Relaxed structures from a DFT study of one Na atom on free-standing monolayer h-BN with a divacancy

They can include metastable forms and reference structures, such as a clean host or a free molecule. Learned potentials proposed many of the starting structures, and made any amorphous part.

A slab (B35N35Na, net moment 1 μB), relaxed in r2SCAN+rVV10:
71
Lattice="14.9964 0 0 -7.4982 12.9873 0 0 0 14" pbc="T T F"
N -4.359 8.298 6.043
N -1.85 8.279 6.042
B -3.095 8.995 6.03
N -3.081 10.436 6.02
N -0.598 10.448 6.044
B -4.312 11.147 6.044
B -1.841 11.168 6.031
N -1.868 12.611 6.044
B 1.825 0.164 6.15
B 4.378 0.337 6.065
B 6.872 0.356 6.069
B 9.361 0.369 6.146
N 4.349 1.774 6.1
N 6.853 1.801 6.087
N 9.344 1.815 6.149
B 3.07 2.442 6.141
B 5.6 2.516 6.097
B 8.101 2.533 6.111
N 3.099 3.909 6.144
N 5.606 3.961 6.114
N 8.102 3.98 6.109
N 10.598 3.986 6.147
B 1.859 4.65 6.139
B 4.351 4.668 6.128
B 6.856 4.699 6.109
B 9.354 4.704 6.11
B 11.858 4.693 6.141
N -3.125 6.135 6.083
N -0.614 6.112 6.102
N 1.882 6.107 6.117
N 4.378 6.129 6.131
N 6.869 6.15 6.114
N 9.363 6.151 6.086
B -1.861 6.835 6.073
B 0.636 6.834 6.095
B 3.131 6.85 6.121
B 5.63 6.883 6.128
B 8.119 6.878 6.096
B 10.625 6.856 6.067
N 0.648 8.283 6.076
N 3.149 8.302 6.119
N 5.661 8.348 6.146
N 8.136 8.333 6.1
B -0.6 9.003 6.05
B 1.897 9.017 6.097
B 9.394 9.026 6.064
B 4.4 9.051 6.142
B 6.917 9.106 6.143
N -5.578 10.47 6.071
N 1.897 10.461 6.106
B 0.647 11.18 6.076
N -4.358 12.581 6.071
N 0.621 12.624 6.087
N 1.806 1.648 6.197
B 10.592 2.541 6.191
N 0.614 3.919 6.168
N -1.897 3.977 6.202
B -0.63 4.662 6.158
N 4.41 10.494 6.174
N 6.973 10.598 6.2
B 3.145 11.2 6.165
B 8.267 11.324 6.152
N 3.104 12.639 6.211
B 11.854 0.388 6.331
N 11.824 1.83 6.292
B 0.565 2.443 6.257
B 13.088 2.525 6.321
B 5.663 11.275 6.267
N -0.688 1.85 6.478
N 5.549 12.655 6.5
Na 14.676 0.194 7.98
